Relaxed structures from a DFT study of Pt on Si's site at the Frank partial of interstitial type in Si (Fd-3m)

They can include metastable forms and reference structures, such as a clean host or a free molecule. Learned potentials proposed many of the starting structures, and made any amorphous part.

The defect in the dipole's cell (PtSi623), relaxed in r2SCAN:
624
Lattice="20.0514 -20.3168 -0.0005 20.2121 20.3168 -0.0013 0 0 15.3992" pbc="T T T"
Si 25.354 -12.404 0.015
Si 25.372 -10.063 0.045
Si 18.654 -9.756 0.019
Si 14.124 -9.151 0.01
Si 20.904 -9.01 0.033
Si 14.144 -6.761 0.044
Si 23.344 5.914 0.049
Si 25.574 6.801 0.028
Si 18.801 9.018 0.03
Si 21.049 9.771 0.011
Si 14.321 10.052 0.049
Si 14.329 12.397 0.017
Si 27.658 -9.543 0.082
Si 27.656 -7.165 0.086
Si 20.937 -6.657 0.065
Si 29.919 -6.59 0.083
Si 23.219 -5.973 0.075
Si 16.381 -5.892 0.062
Si 29.945 -4.207 0.095
Si 23.279 -3.593 0.103
Si 16.399 -3.513 0.108
Si 25.582 -2.911 0.108
Si 11.806 -2.808 0.118
Si 18.682 -2.735 0.109
Si 25.674 -0.486 0.149
Si 21.062 2.75 0.104
Si 27.894 2.925 0.082
Si 23.342 3.531 0.089
Si 16.463 3.6 0.123
Si 16.502 5.976 0.086
Si 9.778 6.551 0.12
Si 18.782 6.667 0.064
Si 12.044 7.13 0.104
Si 12.04 9.511 0.083
Si 18.744 -0.364 0.171
Si 21.03 0.377 0.159
Si 27.923 0.462 0.229
Si 14.175 2.89 0.155
Si 9.757 4.156 0.17
Si 14.186 0.471 0.268
Si 11.92 -0.295 0.424
Si 8.284 -1.334 1.477
Si 5.995 -1.134 1.606
Si 31.386 1.455 1.577
Si 33.618 -1.103 1.689
Si 5.937 1.127 1.664
Si 33.654 1.163 1.713
Si 22.056 18.351 1.747
Si 19.707 -19.147 1.773
Si 6.381 -4.758 1.846
Si 8.501 -3.627 1.844
Si 35.745 -1.943 1.775
Si 3.824 1.953 1.753
Si 37.768 1.98 1.764
Si 22.118 16.01 1.842
Si 19.903 19.158 1.771
Si 24.11 -16.066 1.877
Si 17.548 -15.993 1.858
Si 19.745 -15.205 1.869
Si 26.44 -13.26 1.939
Si 13.097 -13.166 1.884
Si 19.751 -12.872 1.905
Si 15.277 -12.206 1.901
Si 21.987 -12.147 1.92
Si 15.286 -9.853 1.932
Si 10.816 -9.554 1.9
Si 17.514 -9.005 1.947
Si 10.861 -7.178 1.893
Si 33.315 -4.732 1.897
Si 35.608 -4.25 1.877
Si 31.216 3.74 1.878
Si 6.356 4.733 1.899
Si 33.325 4.835 1.86
Si 28.85 7.246 1.901
Si 22.2 9.033 1.938
Si 28.893 9.62 1.899
Si 24.426 9.897 1.92
Si 17.701 12.152 1.917
Si 24.43 12.254 1.887
Si 19.934 12.883 1.898
Si 26.613 13.234 1.87
Si 13.244 13.257 1.942
Si 19.925 15.215 1.861
Si 28.741 -10.455 2.013
Si 22.016 -9.811 1.954
Si 24.292 -9.188 1.971
Si 30.998 -7.51 2.006
Si 24.323 -6.824 1.997
Si 17.536 -6.645 1.982
Si 26.606 -6.215 2.012
Si 12.987 -6.021 1.972
Si 19.801 -5.874 1.993
Si 26.669 -3.81 2.03
Si 12.977 -3.588 2.033
Si 19.844 -3.51 2.026
Si 22.141 -2.784 2.031
Si 15.242 -2.733 2.04
Si 17.613 2.797 2.049
Si 24.514 2.752 2.013
Si 19.904 3.528 2.025
Si 26.751 3.655 2.013
Si 19.928 5.892 1.99
Si 26.733 6.084 1.963
Si 13.112 6.198 2.033
Si 22.19 6.67 1.97
Si 15.392 6.821 2.008
Si 8.694 7.484 2.03
Si 15.411 9.185 1.975
Si 17.686 9.816 1.953
Si 10.956 10.43 2.009
Si 28.956 -3.19 2.051
Si 29.155 -0.754 2.066
Si 22.222 -0.409 2.066
Si 24.531 0.346 2.075
Si 17.596 0.421 2.102
Si 10.793 3.15 2.129
Si 13.075 3.792 2.07
Si 15.323 -0.339 2.164
Si 10.873 0.714 2.427
Si 8.814 -0.066 3.34
Si 30.943 0.241 3.488
Si 5.012 -1.922 3.554
Si 7.134 1.595 3.586
Si 34.649 1.959 3.627
Si 20.728 -18.344 3.702
Si 32.505 -1.561 3.664
Si 2.853 -1.158 3.662
Si 36.788 -1.142 3.687
Si 2.817 1.155 3.678
Si 36.794 1.174 3.699
Si 18.882 18.355 3.696
Si 20.821 -16.002 3.789
Si 23.04 -15.267 3.805
Si 16.466 -15.217 3.79
Si 23.076 -12.953 3.842
Si 16.436 -12.894 3.823
Si 18.649 -12.092 3.835
Si 11.963 -10.208 3.828
Si 9.71 -6.527 3.808
Si 5.174 -4.21 3.762
Si 9.727 -4.139 3.792
Si 32.256 -3.865 3.827
Si 7.44 3.877 3.821
Si 29.997 4.231 3.812
Si 34.508 4.253 3.781
Si 29.996 6.606 3.824
Si 32.135 7.749 3.812
Si 27.743 10.27 3.824
Si 21.048 12.113 3.825
Si 27.784 12.632 3.801
Si 23.26 12.925 3.809
Si 16.609 12.956 3.84
Si 23.218 15.247 3.772
Si 16.633 15.27 3.803
Si 18.847 16.011 3.782
Si 25.357 -12.399 3.864
Si 25.376 -10.055 3.895
Si 18.659 -9.75 3.869
Si 27.662 -9.531 3.933
Si 14.127 -9.149 3.86
Si 20.909 -9.005 3.882
Si 27.663 -7.149 3.94
Si 14.145 -6.76 3.894
Si 20.942 -6.652 3.914
Si 29.927 -6.573 3.947
Si 23.225 -5.967 3.924
Si 16.383 -5.89 3.911
Si 21.066 2.75 3.948
Si 27.965 2.87 3.92
Si 23.345 3.528 3.931
Si 23.345 5.913 3.896
Si 16.503 5.976 3.935
Si 18.782 6.667 3.913
Si 25.571 6.807 3.883
Si 18.802 9.019 3.88
Si 25.584 9.198 3.851
Si 12.04 9.513 3.932
Si 21.05 9.771 3.86
Si 14.322 10.049 3.899
Si 14.332 12.393 3.864
Si 29.95 -4.177 3.977
Si 23.287 -3.588 3.95
Si 16.402 -3.511 3.955
Si 25.587 -2.891 3.957
Si 11.805 -2.808 3.968
Si 18.686 -2.734 3.955
Si 25.705 -0.47 4.003
Si 18.758 -0.364 4.008
Si 21.053 0.377 3.985
Si 14.175 2.89 4.003
Si 16.464 3.6 3.971
Si 9.756 4.155 4.02
Si 9.778 6.551 3.97
Si 12.043 7.132 3.954
Si 28.05 0.334 4.08
Si 14.185 0.47 4.116
Si 11.919 -0.296 4.273
Si 8.278 -1.334 5.328
Si 5.987 -1.134 5.459
Si 5.928 1.127 5.517
Si 33.685 1.164 5.536
Si 31.4 1.411 5.492
Si 19.727 -19.147 5.633
Si 35.823 -1.947 5.627
Si 33.717 -1.099 5.587
Si 3.813 1.952 5.609
Si 37.796 1.983 5.631
Si 22.053 18.352 5.596
Si 19.9 19.158 5.621
Si 24.108 -16.066 5.728
Si 17.554 -15.99 5.71
Si 19.75 -15.203 5.721
Si 13.09 -13.18 5.738
Si 10.861 -7.179 5.743
Si 6.379 -4.756 5.698
Si 35.621 -4.25 5.729
Si 8.5 -3.627 5.695
Si 31.202 3.714 5.73
Si 6.355 4.734 5.749
Si 33.324 4.815 5.721
Si 24.428 12.257 5.74
Si 19.934 12.884 5.747
Si 26.612 13.235 5.723
Si 19.925 15.216 5.711
Si 22.119 16.011 5.692
Si 26.44 -13.259 5.789
Si 19.754 -12.871 5.756
Si 15.274 -12.216 5.753
Si 21.989 -12.146 5.771
Si 15.283 -9.86 5.783
Si 22.016 -9.81 5.805
Si 10.815 -9.556 5.751
Si 24.292 -9.186 5.821
Si 17.512 -9.009 5.797
Si 24.32 -6.821 5.848
Si 17.534 -6.648 5.831
Si 12.986 -6.022 5.822
Si 19.799 -5.876 5.841
Si 33.329 -4.735 5.753
Si 26.766 3.613 5.845
Si 19.928 5.891 5.839
Si 26.737 6.057 5.802
Si 22.19 6.668 5.819
Si 28.845 7.243 5.754
Si 22.2 9.033 5.787
Si 15.412 9.184 5.825
Si 28.89 9.618 5.751
Si 17.686 9.816 5.802
Si 24.425 9.9 5.772
Si 17.701 12.152 5.767
Si 13.252 13.254 5.789
Si 28.743 -10.452 5.862
Si 31.003 -7.508 5.861
Si 26.602 -6.208 5.866
Si 26.651 -3.799 5.888
Si 12.977 -3.588 5.882
Si 19.841 -3.512 5.874
Si 28.929 -3.158 5.93
Si 22.137 -2.785 5.876
Si 15.242 -2.733 5.887
Si 22.211 -0.409 5.904
Si 24.51 0.35 5.917
Si 17.601 0.421 5.941
Si 24.511 2.75 5.856
Si 17.614 2.797 5.895
Si 19.904 3.526 5.87
Si 13.076 3.791 5.919
Si 13.113 6.197 5.881
Si 15.393 6.82 5.857
Si 8.694 7.486 5.88
Si 10.958 10.431 5.86
Si 15.326 -0.34 6.008
Si 10.794 3.149 5.979
Si 28.887 -0.71 6.184
Si 10.875 0.713 6.276
Si 8.816 -0.065 7.188
Si 30.856 0.069 7.297
Si 5.002 -1.919 7.407
Si 7.137 1.595 7.432
Si 32.533 -1.586 7.509
Si 2.84 -1.158 7.519
Si 2.81 1.155 7.54
Si 36.785 1.173 7.548
Si 34.636 1.953 7.487
Si 20.72 -18.347 7.573
Si 20.818 -16.004 7.643
Si 16.467 -15.222 7.644
Si 5.171 -4.207 7.613
Si 9.728 -4.139 7.642
Si 36.809 -1.141 7.56
Si 34.51 4.247 7.641
Si 23.215 15.25 7.624
Si 18.85 16.012 7.635
Si 18.897 18.355 7.559
Si 23.038 -15.269 7.656
Si 23.074 -12.955 7.693
Si 16.433 -12.9 7.675
Si 25.355 -12.4 7.714
Si 18.645 -12.096 7.685
Si 11.961 -10.217 7.678
Si 25.374 -10.057 7.744
Si 18.655 -9.755 7.719
Si 14.124 -9.155 7.71
Si 20.904 -9.01 7.732
Si 14.143 -6.764 7.743
Si 9.711 -6.528 7.658
Si 32.252 -3.879 7.677
Si 7.441 3.877 7.67
Si 29.968 4.197 7.666
Si 23.344 5.91 7.745
Si 29.99 6.584 7.671
Si 25.575 6.792 7.726
Si 32.128 7.737 7.665
Si 18.801 9.018 7.73
Si 25.586 9.187 7.696
Si 21.048 9.771 7.71
Si 14.324 10.049 7.748
Si 27.743 10.264 7.676
Si 21.046 12.114 7.676
Si 14.335 12.394 7.716
Si 27.785 12.628 7.653
Si 23.257 12.929 7.66
Si 16.612 12.955 7.692
Si 16.636 15.27 7.658
Si 27.66 -9.533 7.782
Si 27.659 -7.151 7.789
Si 20.933 -6.659 7.764
Si 29.923 -6.572 7.796
Si 23.212 -5.974 7.775
Si 16.38 -5.894 7.76
Si 29.942 -4.175 7.829
Si 23.264 -3.597 7.803
Si 16.399 -3.514 7.804
Si 25.55 -2.891 7.817
Si 11.807 -2.809 7.818
Si 18.682 -2.737 7.802
Si 21.036 0.376 7.828
Si 21.062 2.749 7.795
Si 27.913 2.836 7.79
Si 23.341 3.527 7.778
Si 16.465 3.599 7.82
Si 16.503 5.975 7.784
Si 9.779 6.55 7.819
Si 18.783 6.666 7.762
Si 12.045 7.129 7.802
Si 12.042 9.508 7.78
Si 25.557 -0.466 7.906
Si 18.749 -0.365 7.853
Si 14.176 2.889 7.852
Si 9.757 4.155 7.869
Si 27.812 0.306 8.029
Si 14.19 0.47 7.964
Si 11.923 -0.296 8.121
Si 8.28 -1.334 9.175
Si 5.99 -1.134 9.307
Si 31.35 1.354 9.288
Si 5.937 1.127 9.366
Si 33.637 1.155 9.384
Si 19.69 -19.147 9.497
Si 6.379 -4.755 9.546
Si 8.501 -3.627 9.543
Si 35.81 -1.943 9.491
Si 33.702 -1.106 9.451
Si 3.824 1.952 9.459
Si 37.745 1.974 9.507
Si 22.117 16.012 9.545
Si 22.043 18.354 9.458
Si 19.887 19.159 9.494
Si 24.11 -16.066 9.577
Si 17.545 -15.998 9.568
Si 19.743 -15.209 9.573
Si 26.44 -13.26 9.638
Si 13.081 -13.197 9.588
Si 19.748 -12.877 9.608
Si 15.264 -12.225 9.603
Si 21.984 -12.151 9.621
Si 15.277 -9.868 9.632
Si 10.814 -9.562 9.601
Si 17.506 -9.016 9.647
Si 10.861 -7.183 9.592
Si 33.324 -4.739 9.606
Si 35.616 -4.248 9.58
Si 31.187 3.665 9.566
Si 6.356 4.732 9.598
Si 33.304 4.794 9.571
Si 28.847 7.223 9.607
Si 22.199 9.032 9.636
Si 28.892 9.604 9.601
Si 24.424 9.897 9.616
Si 17.701 12.152 9.621
Si 24.428 12.255 9.585
Si 19.933 12.885 9.6
Si 26.61 13.237 9.57
Si 13.251 13.25 9.641
Si 19.924 15.217 9.566
Si 28.742 -10.457 9.71
Si 22.01 -9.816 9.654
Si 24.286 -9.193 9.671
Si 31.004 -7.521 9.702
Si 24.311 -6.83 9.697
Si 17.527 -6.654 9.682
Si 26.591 -6.218 9.714
Si 12.986 -6.025 9.672
Si 19.789 -5.883 9.692
Si 26.631 -3.81 9.733
Si 12.978 -3.589 9.732
Si 19.827 -3.519 9.725
Si 22.114 -2.792 9.73
Si 15.243 -2.734 9.738
Si 24.483 2.747 9.715
Si 17.613 2.796 9.746
Si 19.903 3.525 9.72
Si 26.739 3.613 9.707
Si 19.927 5.89 9.688
Si 26.728 6.054 9.657
Si 13.114 6.197 9.731
Si 22.189 6.667 9.668
Si 15.394 6.82 9.707
Si 8.694 7.483 9.728
Si 15.412 9.184 9.675
Si 17.686 9.816 9.653
Si 10.958 10.422 9.705
Si 28.906 -3.168 9.775
Si 22.142 -0.414 9.773
Si 24.402 0.347 9.797
Si 17.603 0.42 9.794
Si 10.795 3.149 9.828
Si 13.077 3.791 9.769
Si 15.328 -0.34 9.859
Si 28.835 -0.724 10.024
Si 10.878 0.713 10.124
Si 8.819 -0.068 11.036
Si 30.789 0.089 11.169
Si 5.01 -1.921 11.255
Si 7.142 1.594 11.283
Si 20.727 -18.347 11.413
Si 32.476 -1.576 11.36
Si 2.851 -1.158 11.368
Si 36.759 -1.145 11.441
Si 2.817 1.154 11.383
Si 36.7 1.17 11.423
Si 34.52 1.922 11.381
Si 18.861 18.359 11.427
Si 20.82 -16.005 11.492
Si 23.038 -15.27 11.505
Si 16.446 -15.235 11.494
Si 23.072 -12.958 11.542
Si 16.421 -12.91 11.526
Si 18.635 -12.104 11.535
Si 11.96 -10.222 11.527
Si 9.71 -6.527 11.506
Si 5.173 -4.209 11.462
Si 9.728 -4.139 11.49
Si 32.241 -3.878 11.523
Si 7.442 3.878 11.52
Si 29.976 4.156 11.518
Si 34.485 4.226 11.497
Si 29.999 6.556 11.522
Si 32.125 7.73 11.515
Si 25.582 9.195 11.544
Si 27.742 10.267 11.52
Si 21.048 12.112 11.526
Si 27.785 12.63 11.498
Si 23.259 12.925 11.508
Si 16.608 12.957 11.543
Si 23.217 15.247 11.472
Si 16.631 15.273 11.51
Si 18.843 16.014 11.487
Si 25.353 -12.405 11.563
Si 25.37 -10.064 11.593
Si 18.648 -9.763 11.569
Si 27.655 -9.544 11.63
Si 14.122 -9.157 11.56
Si 20.897 -9.018 11.582
Si 27.653 -7.166 11.634
Si 14.143 -6.766 11.593
Si 20.925 -6.667 11.613
Si 29.92 -6.602 11.633
Si 23.203 -5.985 11.624
Si 16.379 -5.895 11.611
Si 29.935 -4.218 11.648
Si 27.902 2.821 11.636
Si 23.329 3.531 11.636
Si 23.339 5.914 11.598
Si 16.504 5.975 11.635
Si 18.783 6.665 11.612
Si 25.567 6.803 11.573
Si 18.802 9.017 11.58
Si 12.041 9.508 11.63
Si 21.049 9.77 11.56
Si 14.323 10.049 11.598
Si 14.331 12.394 11.57
Si 23.248 -3.61 11.652
Si 16.397 -3.515 11.657
Si 25.53 -2.912 11.664
Si 11.807 -2.808 11.667
Si 18.679 -2.738 11.658
Si 25.505 -0.49 11.74
Si 18.737 -0.366 11.718
Si 21.018 0.376 11.705
Si 21.053 2.749 11.651
Si 14.176 2.889 11.703
Si 16.465 3.599 11.671
Si 9.758 4.155 11.718
Si 9.779 6.55 11.669
Si 12.045 7.129 11.652
Si 27.746 0.277 11.839
Si 14.191 0.47 11.815
Si 11.924 -0.295 11.971
Si 8.285 -1.335 13.025
Si 5.995 -1.134 13.156
Si 5.938 1.126 13.214
Si 19.703 -19.149 13.331
Si 33.474 1.132 13.281
Si 31.141 1.235 13.341
Si 3.825 1.952 13.305
Si 37.761 1.974 13.33
Si 22.052 18.35 13.302
Si 19.9 19.157 13.334
Si 24.11 -16.066 13.427
Si 17.546 -15.999 13.41
Si 19.742 -15.209 13.42
Si 13.072 -13.207 13.439
Si 10.814 -9.557 13.447
Si 10.861 -7.18 13.44
Si 6.381 -4.758 13.395
Si 35.604 -4.247 13.43
Si 8.502 -3.628 13.393
Si 35.715 -1.936 13.364
Si 33.573 -1.127 13.354
Si 31.166 3.6 13.436
Si 6.356 4.732 13.449
Si 33.276 4.779 13.421
Si 28.849 7.235 13.442
Si 28.892 9.612 13.442
Si 24.429 12.255 13.436
Si 19.934 12.884 13.448
Si 26.612 13.234 13.419
Si 19.924 15.216 13.413
Si 22.118 16.009 13.393
Si 26.439 -13.261 13.488
Si 19.746 -12.878 13.455
Si 15.257 -12.229 13.453
Si 21.981 -12.155 13.47
Si 15.276 -9.87 13.482
Si 22.006 -9.821 13.504
Si 24.28 -9.203 13.52
Si 17.505 -9.016 13.497
Si 24.301 -6.844 13.545
Si 17.528 -6.654 13.532
Si 12.986 -6.023 13.521
Si 19.793 -5.882 13.544
Si 33.314 -4.732 13.457
Si 26.733 3.641 13.536
Si 19.927 5.892 13.541
Si 26.729 6.073 13.497
Si 22.188 6.67 13.521
Si 22.2 9.033 13.488
Si 15.411 9.185 13.526
Si 17.686 9.815 13.502
Si 24.425 9.897 13.468
Si 17.7 12.152 13.469
Si 13.243 13.257 13.491
Si 28.741 -10.458 13.56
Si 31 -7.523 13.554
Si 26.58 -6.248 13.561
Si 26.614 -3.853 13.57
Si 12.977 -3.588 13.582
Si 19.833 -3.517 13.579
Si 28.887 -3.238 13.575
Si 22.124 -2.79 13.585
Si 15.242 -2.733 13.59
Si 22.165 -0.413 13.639
Si 17.612 2.797 13.599
Si 24.49 2.75 13.563
Si 19.901 3.527 13.576
Si 13.077 3.792 13.619
Si 13.113 6.198 13.582
Si 15.393 6.821 13.557
Si 8.693 7.482 13.578
Si 10.957 10.421 13.556
Si 28.84 -0.826 13.685
Si 15.322 -0.339 13.714
Si 24.44 0.348 13.659
Si 17.595 0.421 13.654
Si 10.795 3.15 13.678
Si 10.877 0.714 13.974
Si 8.819 -0.067 14.887
Si 5.014 -1.922 15.103
Si 7.141 1.595 15.132
Si 32.254 -1.507 15.24
Si 2.855 -1.159 15.213
Si 2.818 1.154 15.229
Si 36.735 1.168 15.238
Si 34.569 1.936 15.168
Si 20.729 -18.345 15.253
Si 20.819 -16.004 15.34
Si 16.455 -15.226 15.337
Si 5.174 -4.21 15.311
Si 9.728 -4.14 15.341
Si 36.775 -1.147 15.26
Pt 30.37 0.049 15.291
Si 34.497 4.235 15.327
Si 27.786 12.628 15.348
Si 23.218 15.246 15.322
Si 18.843 16.01 15.334
Si 18.872 18.354 15.259
Si 23.039 -15.269 15.355
Si 23.073 -12.956 15.392
Si 16.428 -12.903 15.371
Si 18.642 -12.098 15.383
Si 11.961 -10.21 15.375
Si 9.711 -6.528 15.356
Si 32.254 -3.837 15.374
Si 7.442 3.878 15.37
Si 29.978 4.222 15.362
Si 29.994 6.598 15.366
Si 32.127 7.748 15.363
Si 25.585 9.193 15.396
Si 27.745 10.264 15.369
Si 21.048 12.113 15.375
Si 23.26 12.925 15.358
Si 16.607 12.956 15.391
Si 16.629 15.271 15.354
